Relaxed structures from a DFT study of interstitial Mg at the threading edge (a-type) dislocation in GaN (P63mc)

They can include metastable forms and reference structures, such as a clean host or a free molecule. Learned potentials proposed many of the starting structures, and made any amorphous part.

The defect in the dipole's cell (Ga340MgN340, charge -1, net moment 1 μB), relaxed in r2SCAN:
681
Lattice="27.1075 0 -0.0001 1.6682 27.6389 -0.0003 0 0 10.3674" pbc="T T T"
Ga 22.793 0.16 0.006
Ga 26.225 0.361 0.008
Ga 2.521 0.541 0.002
Ga 5.912 0.699 0.001
Ga 9.267 0.702 0
Ga 24.447 2.924 -0.001
Ga 0.721 3.089 0.001
Ga 4.138 3.286 0.001
Ga 7.598 3.466 0.001
Ga 21.164 8.368 -0.001
Ga 24.295 8.393 0
Ga 27.406 8.507 0.001
Ga 3.335 8.718 0
Ga 22.714 11.148 0
Ga 19.646 11.178 0
Ga 25.773 11.233 0.001
Ga 24.233 13.949 -0.001
Ga 1.55 17.147 -0.001
Ga 4.579 17.321 0
Ga 7.652 17.394 0
Ga 10.73 17.363 0
Ga 24.08 19.349 0.014
Ga 21.343 19.522 0.003
Ga 27.03 19.855 0.014
Ga 2.974 20.034 0.001
Ga 6.081 20.139 0.001
Ga 12.324 20.1 -0.001
Ga 9.208 20.16 0
Ga 25.222 22.624 0.026
Ga 7.621 22.904 -0.001
Ga 22.716 25.014 0.026
Ga 26.351 25.296 0.024
Ga 2.6 25.445 0.002
Ga 5.942 25.588 -0.001
Ga 9.247 25.636 -0.001
N 18.04 8.44 1.948
N 21.163 8.375 1.949
N 24.295 8.4 1.949
N 27.408 8.518 1.948
N 14.952 8.587 1.946
N 3.341 8.737 1.94
N 11.938 8.802 1.935
N 6.169 9.142 1.893
N 9.123 9.188 1.886
N 19.651 11.194 1.941
N 22.711 11.161 1.94
N 25.763 11.249 1.941
N 16.622 11.339 1.941
N 1.661 11.455 1.939
N 13.631 11.545 1.938
N 4.596 11.767 1.925
N 10.698 11.82 1.922
N 7.642 11.915 1.919
N 21.191 13.94 1.93
N 24.219 13.973 1.931
N 18.19 14.087 1.934
N 27.21 14.177 1.935
N 15.21 14.302 1.938
N 3.069 14.448 1.935
N 12.234 14.52 1.934
N 6.108 14.615 1.933
N 9.189 14.636 1.933
N 22.705 16.671 1.916
N 19.731 16.805 1.915
N 25.677 16.878 1.924
N 16.773 17.058 1.935
N 1.537 17.154 1.938
N 4.572 17.332 1.94
N 13.779 17.252 1.938
N 7.651 17.403 1.94
N 10.733 17.374 1.94
N 21.272 19.5 1.931
N 24.124 19.515 1.87
N 18.386 19.8 1.922
N 27.05 19.851 1.944
N 2.985 20.042 1.941
N 15.38 19.985 1.937
N 6.086 20.142 1.944
N 12.315 20.109 1.943
N 9.206 20.164 1.945
N 20.373 22.44 1.941
N 25.158 22.429 1.872
N 17.206 22.649 1.929
N 28.315 22.687 1.937
N 4.413 22.827 1.949
N 14.027 22.798 1.946
N 26.405 25.25 1.942
N 22.786 0.114 1.974
N 19.411 0.154 1.967
N 16.028 0.313 1.962
N 26.236 0.338 1.966
N 2.529 0.515 1.964
N 12.64 0.515 1.962
N 5.915 0.682 1.968
N 9.264 0.686 1.968
N 17.809 2.921 1.962
N 21.125 2.855 1.963
N 24.443 2.899 1.964
N 0.727 3.064 1.964
N 14.452 3.075 1.962
N 4.142 3.257 1.968
N 11.049 3.281 1.967
N 7.598 3.46 1.981
N 19.519 5.618 1.958
N 22.767 5.605 1.958
N 16.255 5.713 1.959
N 26.04 5.675 1.96
N 2.266 5.839 1.964
N 12.944 5.883 1.962
N 5.686 6.109 1.976
N 9.531 6.16 1.972
N 7.624 22.898 1.952
N 10.83 22.887 1.951
N 22.612 24.987 1.963
N 19.223 25.192 1.962
N 2.628 25.424 1.958
N 15.859 25.402 1.956
N 5.952 25.572 1.959
N 9.247 25.623 1.96
N 12.538 25.562 1.958
Ga 19.455 1.996 2.592
Ga 22.786 1.973 2.591
Ga 16.099 2.148 2.591
Ga 26.173 2.156 2.597
Ga 2.469 2.344 2.597
Ga 12.709 2.351 2.594
Ga 5.897 2.533 2.599
Ga 9.295 2.541 2.598
Ga 21.14 4.698 2.592
Ga 24.414 4.74 2.592
Ga 17.866 4.761 2.591
Ga 0.636 4.889 2.595
Ga 14.559 4.908 2.591
Ga 4.027 5.084 2.601
Ga 11.174 5.115 2.596
Ga 7.587 5.317 2.636
Ga 22.737 7.444 2.593
Ga 16.444 7.55 2.593
Ga 19.582 7.458 2.593
Ga 25.891 7.511 2.595
Ga 1.908 7.657 2.597
Ga 13.351 7.702 2.593
Ga 4.938 7.867 2.597
Ga 10.35 7.911 2.592
Ga 21.173 10.209 2.593
Ga 24.262 10.234 2.594
Ga 18.095 10.277 2.593
Ga 15.059 10.428 2.592
Ga 27.328 10.355 2.594
Ga 3.233 10.573 2.592
Ga 12.067 10.638 2.588
Ga 6.153 10.934 2.59
Ga 9.15 10.969 2.588
Ga 19.653 13.021 2.59
Ga 22.715 12.985 2.59
Ga 25.769 13.078 2.592
Ga 16.639 13.177 2.589
Ga 1.664 13.292 2.591
Ga 13.655 13.386 2.588
Ga 4.629 13.578 2.592
Ga 10.683 13.628 2.591
Ga 7.652 13.711 2.591
Ga 21.183 15.75 2.586
Ga 24.245 15.786 2.591
Ga 18.186 15.915 2.585
Ga 27.236 16.007 2.592
Ga 15.218 16.144 2.587
Ga 3.099 16.274 2.593
Ga 12.225 16.344 2.591
Ga 6.126 16.432 2.593
Ga 9.185 16.453 2.592
Ga 22.709 18.452 2.593
Ga 19.739 18.611 2.581
Ga 25.678 18.693 2.611
Ga 16.825 18.9 2.582
Ga 1.516 18.989 2.597
Ga 13.814 19.086 2.588
Ga 4.557 19.161 2.593
Ga 7.649 19.23 2.592
Ga 10.746 19.202 2.591
Ga 18.687 21.619 2.574
Ga 26.805 21.677 2.608
Ga 15.573 21.813 2.581
Ga 2.842 21.872 2.591
Ga 12.405 21.94 2.586
Ga 6.032 21.973 2.589
Ga 9.222 21.996 2.589
Ga 20.884 24.235 2.587
Mg 24.603 24.3 2.578
Ga 17.485 24.462 2.58
Ga 28.078 24.513 2.587
Ga 14.16 24.629 2.585
Ga 4.315 24.658 2.589
Ga 7.606 24.733 2.589
Ga 10.877 24.723 2.588
Ga 22.739 26.838 2.589
Ga 19.351 27.021 2.587
Ga 26.241 27.033 2.594
Ga 2.532 27.247 2.591
Ga 15.957 27.231 2.588
Ga 5.917 27.409 2.592
Ga 12.587 27.402 2.59
Ga 9.256 27.466 2.592
Ga 7.659 8.429 2.717
Ga 23.927 21.272 2.653
Ga 21.51 21.198 2.848
N 22.736 7.447 4.541
N 16.454 7.543 4.538
N 19.584 7.458 4.541
N 25.886 7.513 4.54
N 1.892 7.651 4.535
N 13.374 7.687 4.532
N 4.908 7.845 4.525
N 10.389 7.883 4.52
N 7.665 8.141 4.512
N 21.172 10.2 4.535
N 24.266 10.225 4.535
N 18.09 10.263 4.534
N 27.336 10.341 4.534
N 15.054 10.408 4.533
N 3.245 10.554 4.53
N 12.061 10.617 4.527
N 6.17 10.89 4.508
N 9.139 10.929 4.503
N 19.645 13.004 4.527
N 22.717 12.973 4.527
N 25.779 13.063 4.529
N 16.626 13.155 4.53
N 1.683 13.27 4.531
N 13.639 13.361 4.53
N 4.648 13.553 4.524
N 10.67 13.603 4.522
N 7.655 13.689 4.518
N 21.178 15.734 4.512
N 24.244 15.779 4.518
N 18.177 15.895 4.523
N 27.246 15.986 4.529
N 15.204 16.117 4.53
N 3.111 16.255 4.53
N 12.212 16.324 4.53
N 6.133 16.415 4.529
N 9.182 16.436 4.529
N 22.693 18.477 4.496
N 19.743 18.599 4.504
N 25.651 18.677 4.529
N 16.818 18.872 4.525
N 1.507 18.975 4.534
N 4.558 19.149 4.536
N 13.809 19.068 4.533
N 7.65 19.22 4.536
N 10.744 19.191 4.536
N 23.856 21.261 4.499
N 18.717 21.598 4.537
N 26.772 21.692 4.546
N 15.582 21.807 4.541
N 2.84 21.872 4.544
N 12.408 21.938 4.543
N 6.034 21.975 4.544
N 9.224 21.997 4.544
N 17.499 24.47 4.549
N 14.165 24.642 4.55
N 19.456 2.011 4.558
N 22.79 2.015 4.556
N 16.102 2.164 4.555
N 26.174 2.19 4.557
N 2.472 2.379 4.559
N 12.71 2.378 4.558
N 5.901 2.557 4.568
N 9.295 2.562 4.567
N 21.139 4.715 4.55
N 17.869 4.773 4.55
N 24.416 4.764 4.551
N 0.632 4.914 4.553
N 14.567 4.923 4.551
N 4.025 5.113 4.562
N 11.18 5.138 4.559
N 7.596 5.327 4.594
N 20.939 24.148 4.566
N 24.621 24.324 4.645
N 28.065 24.531 4.558
N 4.311 24.676 4.552
N 7.608 24.747 4.551
N 10.879 24.735 4.55
N 22.769 26.876 4.567
N 19.367 27.019 4.558
N 26.226 27.092 4.559
N 2.533 27.284 4.555
N 15.96 27.255 4.553
N 5.921 27.436 4.557
N 12.587 27.424 4.556
N 9.258 27.486 4.557
Ga 21.272 19.601 5.107
Ga 20.536 22.268 5.126
Ga 19.439 0.146 5.181
Ga 22.797 0.151 5.175
Ga 16.048 0.319 5.181
Ga 26.217 0.348 5.184
Ga 2.519 0.54 5.185
Ga 12.647 0.538 5.183
Ga 5.912 0.699 5.185
Ga 9.266 0.702 5.184
Ga 17.817 2.93 5.181
Ga 21.127 2.868 5.181
Ga 24.446 2.921 5.181
Ga 0.719 3.086 5.184
Ga 14.461 3.092 5.181
Ga 4.138 3.286 5.184
Ga 11.052 3.309 5.181
Ga 7.598 3.466 5.185
Ga 19.522 5.622 5.18
Ga 22.766 5.611 5.181
Ga 16.264 5.716 5.178
Ga 26.036 5.686 5.18
Ga 2.256 5.85 5.177
Ga 12.954 5.888 5.172
Ga 5.684 6.131 5.173
Ga 9.526 6.188 5.168
Ga 18.043 8.43 5.182
Ga 21.164 8.369 5.183
Ga 24.294 8.395 5.183
Ga 27.404 8.509 5.184
Ga 14.959 8.569 5.182
Ga 3.335 8.718 5.184
Ga 11.95 8.777 5.18
Ga 6.204 9.087 5.164
Ga 9.099 9.133 5.159
Ga 19.648 11.182 5.183
Ga 22.713 11.153 5.184
Ga 25.77 11.239 5.184
Ga 16.616 11.321 5.182
Ga 1.672 11.437 5.183
Ga 13.624 11.521 5.18
Ga 4.617 11.741 5.178
Ga 10.682 11.792 5.176
Ga 7.644 11.891 5.176
Ga 21.189 13.932 5.18
Ga 24.225 13.971 5.181
Ga 18.181 14.072 5.18
Ga 27.225 14.164 5.184
Ga 15.197 14.278 5.179
Ga 3.087 14.431 5.182
Ga 12.22 14.498 5.181
Ga 6.116 14.601 5.182
Ga 9.183 14.621 5.181
Ga 22.696 16.693 5.166
Ga 19.733 16.803 5.179
Ga 25.68 16.878 5.191
Ga 16.766 17.035 5.177
Ga 1.541 17.148 5.183
Ga 13.77 17.233 5.182
Ga 4.575 17.322 5.184
Ga 7.65 17.394 5.184
Ga 10.727 17.362 5.184
Ga 18.395 19.774 5.174
Ga 27.014 19.87 5.175
Ga 2.969 20.04 5.185
Ga 15.388 19.97 5.18
Ga 6.079 20.14 5.185
Ga 12.316 20.101 5.184
Ga 9.204 20.161 5.185
Ga 17.246 22.645 5.182
Ga 28.272 22.698 5.191
Ga 4.398 22.837 5.184
Ga 14.04 22.801 5.181
Ga 7.62 22.905 5.184
Ga 10.833 22.893 5.183
Ga 22.829 24.974 5.2
Ga 19.291 25.159 5.179
Ga 26.269 25.239 5.202
Ga 2.588 25.444 5.183
Ga 15.88 25.418 5.179
Ga 5.94 25.589 5.184
Ga 9.245 25.637 5.183
Ga 12.544 25.577 5.182
Ga 24.09 19.579 5.269
Ga 24.999 22.512 5.285
N 21.307 19.498 7.036
N 22.791 0.138 7.149
N 16.043 0.297 7.146
N 26.228 0.33 7.147
N 2.524 0.511 7.148
N 12.646 0.509 7.147
N 17.814 2.913 7.146
N 21.124 2.857 7.145
N 24.445 2.903 7.147
N 0.725 3.061 7.147
N 14.457 3.068 7.146
N 19.518 5.617 7.141
N 22.766 5.605 7.141
N 16.257 5.71 7.142
N 26.041 5.676 7.144
N 2.266 5.838 7.148
N 12.945 5.88 7.146
N 18.039 8.438 7.132
N 21.163 8.374 7.132
N 24.296 8.399 7.132
N 27.409 8.518 7.131
N 14.952 8.586 7.13
N 3.341 8.738 7.124
N 11.939 8.801 7.119
N 6.169 9.143 7.077
N 9.123 9.188 7.07
N 19.649 11.19 7.123
N 22.711 11.159 7.124
N 25.764 11.248 7.124
N 16.622 11.341 7.125
N 1.661 11.457 7.124
N 13.632 11.545 7.122
N 4.595 11.768 7.109
N 10.699 11.821 7.106
N 7.642 11.915 7.102
N 21.187 13.929 7.112
N 24.221 13.967 7.114
N 18.191 14.091 7.119
N 27.208 14.185 7.122
N 15.211 14.304 7.122
N 3.068 14.452 7.119
N 12.235 14.521 7.118
N 6.107 14.616 7.117
N 9.189 14.637 7.116
N 22.697 16.63 7.082
N 19.739 16.817 7.111
N 25.666 16.899 7.123
N 16.777 17.062 7.118
N 1.533 17.165 7.122
N 4.57 17.334 7.123
N 13.781 17.254 7.122
N 7.651 17.404 7.124
N 10.735 17.375 7.123
N 18.413 19.8 7.112
N 27.026 19.872 7.112
N 2.974 20.041 7.126
N 15.396 19.984 7.121
N 6.082 20.142 7.129
N 12.321 20.108 7.127
N 9.208 20.164 7.129
N 20.618 22.363 7.1
N 17.289 22.628 7.136
N 28.279 22.675 7.14
N 4.402 22.824 7.136
N 14.054 22.792 7.135
N 7.623 22.896 7.137
N 10.838 22.885 7.136
N 19.28 25.155 7.145
N 2.604 25.42 7.143
N 15.88 25.389 7.141
N 5.945 25.569 7.144
N 9.248 25.62 7.144
N 12.546 25.557 7.143
N 19.433 0.133 7.152
N 5.915 0.68 7.153
N 9.266 0.684 7.152
N 4.141 3.256 7.152
N 11.051 3.278 7.151
N 7.599 3.458 7.165
N 5.685 6.108 7.159
N 9.532 6.159 7.156
N 24.039 19.603 7.162
N 25.049 22.5 7.176
N 22.76 24.966 7.183
N 26.321 25.246 7.172
Ga 22.735 18.414 7.714
Ga 25.599 18.769 7.74
Ga 26.657 21.695 7.724
Ga 19.461 1.987 7.773
Ga 22.787 1.986 7.775
Ga 16.104 2.137 7.774
Ga 26.172 2.154 7.777
Ga 2.468 2.341 7.78
Ga 12.712 2.346 7.777
Ga 5.897 2.531 7.783
Ga 9.296 2.539 7.782
Ga 21.139 4.699 7.775
Ga 24.416 4.743 7.776
Ga 17.867 4.756 7.774
Ga 0.635 4.888 7.778
Ga 14.56 4.904 7.774
Ga 4.027 5.083 7.784
Ga 11.175 5.113 7.78
Ga 7.587 5.316 7.819
Ga 22.737 7.444 7.777
Ga 16.445 7.548 7.776
Ga 19.582 7.457 7.776
Ga 25.892 7.512 7.778
Ga 1.908 7.657 7.78
Ga 13.352 7.7 7.777
Ga 4.938 7.867 7.781
Ga 10.35 7.911 7.776
Ga 21.173 10.208 7.776
Ga 24.263 10.234 7.776
Ga 18.094 10.275 7.776
Ga 15.059 10.429 7.775
Ga 27.329 10.355 7.777
Ga 3.232 10.575 7.775
Ga 12.067 10.638 7.772
Ga 6.152 10.935 7.774
Ga 9.15 10.97 7.771
Ga 19.651 13.016 7.772
Ga 22.715 12.984 7.771
Ga 25.771 13.077 7.772
Ga 16.64 13.18 7.773
Ga 1.662 13.297 7.773
Ga 13.656 13.387 7.772
Ga 4.628 13.58 7.775
Ga 10.684 13.628 7.774
Ga 7.652 13.711 7.775
Ga 21.181 15.737 7.765
Ga 24.248 15.782 7.762
Ga 18.191 15.923 7.768
Ga 27.225 16.026 7.767
Ga 15.222 16.147 7.77
Ga 3.093 16.281 7.774
Ga 12.227 16.346 7.774
Ga 6.124 16.433 7.776
Ga 9.186 16.454 7.776
Ga 19.786 18.637 7.756
Ga 16.847 18.905 7.769
Ga 1.482 19.007 7.767
Ga 13.825 19.088 7.772
Ga 4.548 19.163 7.774
Ga 7.647 19.231 7.775
Ga 10.75 19.204 7.774
Ga 21.918 21.109 7.85
Ga 18.83 21.603 7.754
Ga 15.618 21.808 7.766
Ga 2.813 21.871 7.762
Ga 12.42 21.939 7.77
Ga 6.025 21.973 7.771
Ga 9.225 21.996 7.773
Ga 20.96 24.198 7.751
Ga 24.639 24.219 7.771
Ga 17.515 24.451 7.766
Ga 28.054 24.493 7.758
Ga 14.172 24.624 7.769
Ga 4.302 24.655 7.769
Ga 7.604 24.732 7.773
Ga 10.88 24.721 7.772
Ga 22.783 26.849 7.772
Ga 19.371 27.001 7.768
Ga 26.223 27.056 7.772
Ga 2.525 27.243 7.774
Ga 15.966 27.222 7.772
Ga 5.915 27.407 7.775
Ga 12.59 27.399 7.774
Ga 9.256 27.464 7.776
Ga 7.659 8.43 7.901
N 19.457 2.019 9.738
N 22.791 2.018 9.742
N 16.099 2.171 9.736
N 26.175 2.193 9.738
N 2.472 2.379 9.742
N 12.71 2.378 9.741
N 21.139 4.717 9.734
N 17.868 4.775 9.733
N 24.417 4.765 9.734
N 0.632 4.915 9.736
N 14.565 4.926 9.734
N 4.026 5.113 9.745
N 11.18 5.138 9.743
N 22.736 7.447 9.725
N 16.453 7.544 9.721
N 19.584 7.458 9.724
N 25.887 7.513 9.723
N 1.894 7.651 9.718
N 13.374 7.689 9.715
N 4.909 7.845 9.709
N 10.389 7.883 9.704
N 7.666 8.14 9.695
N 21.171 10.199 9.718
N 24.267 10.223 9.718
N 18.089 10.262 9.718
N 27.339 10.338 9.718
N 15.055 10.409 9.717
N 3.246 10.554 9.714
N 12.061 10.618 9.711
N 6.171 10.89 9.691
N 9.139 10.93 9.687
N 19.641 12.998 9.71
N 22.718 12.967 9.71
N 25.788 13.054 9.711
N 16.628 13.158 9.713
N 1.686 13.27 9.713
N 13.641 13.363 9.714
N 4.649 13.553 9.707
N 10.671 13.604 9.705
N 7.657 13.689 9.702
N 21.173 15.714 9.696
N 24.261 15.753 9.699
N 18.182 15.902 9.705
N 27.257 15.989 9.707
N 15.21 16.123 9.713
N 3.115 16.256 9.713
N 12.216 16.326 9.713
N 6.136 16.415 9.712
N 9.184 16.437 9.712
N 22.689 18.371 9.654
N 19.796 18.621 9.69
N 25.674 18.693 9.687
N 16.85 18.882 9.711
N 1.503 18.98 9.715
N 4.56 19.148 9.718
N 13.823 19.071 9.717
N 7.652 19.22 9.72
N 10.749 19.192 9.719
N 22.006 21.205 9.733
N 18.838 21.61 9.714
N 26.728 21.664 9.704
N 15.618 21.806 9.722
N 2.829 21.864 9.723
N 12.42 21.938 9.726
N 6.031 21.974 9.727
N 9.227 21.996 9.727
N 20.924 24.231 9.728
N 17.509 24.474 9.731
N 28.075 24.518 9.726
N 14.17 24.64 9.732
N 4.311 24.673 9.733
N 7.608 24.746 9.734
N 10.881 24.733 9.733
N 22.776 26.893 9.746
N 19.361 27.044 9.735
N 26.222 27.109 9.736
N 2.531 27.282 9.739
N 15.961 27.254 9.736
N 5.921 27.434 9.741
N 12.588 27.422 9.739
N 9.258 27.485 9.741
N 5.901 2.557 9.752
N 9.295 2.561 9.751
N 7.596 5.327 9.777
N 24.603 24.306 9.767
Ga 6.205 9.087 10.348
Ga 9.1 9.133 10.342
Ga 17.297 22.637 10.343
Ga 19.432 0.162 10.366
Ga 16.042 0.331 10.364
Ga 12.646 0.538 10.366
Ga 17.815 2.934 10.364
Ga 21.127 2.872 10.366
Ga 14.458 3.096 10.364
Ga 11.052 3.309 10.364
Ga 19.521 5.623 10.364
Ga 22.767 5.612 10.365
Ga 16.263 5.717 10.361
Ga 26.036 5.686 10.364
Ga 2.257 5.85 10.361
Ga 12.953 5.889 10.356
Ga 5.684 6.13 10.357
Ga 9.526 6.189 10.352
Ga 18.042 8.429 10.366
Ga 14.959 8.571 10.365
Ga 11.95 8.779 10.363
Ga 16.616 11.322 10.365
Ga 1.673 11.437 10.366
Ga 13.625 11.522 10.363
Ga 4.618 11.741 10.362
Ga 10.683 11.793 10.36
Ga 7.645 11.891 10.359
Ga 21.185 13.915 10.366
Ga 18.182 14.075 10.362
Ga 27.229 14.16 10.364
Ga 15.199 14.281 10.363
Ga 3.089 14.431 10.366
Ga 12.221 14.499 10.365
Ga 6.118 14.601 10.365
Ga 9.184 14.622 10.365
Ga 22.703 16.616 10.365
Ga 19.739 16.808 10.352
Ga 25.693 16.851 10.36
Ga 16.773 17.041 10.361
Ga 13.774 17.235 10.365
Ga 18.437 19.788 10.351
Ga 15.407 19.97 10.363
Ga 20.615 22.391 10.359
Ga 28.289 22.694 10.358
Ga 4.397 22.835 10.365
Ga 14.059 22.798 10.36
Ga 10.839 22.891 10.365
Ga 19.276 25.196 10.363
Ga 15.882 25.415 10.363
Ga 12.547 25.574 10.365
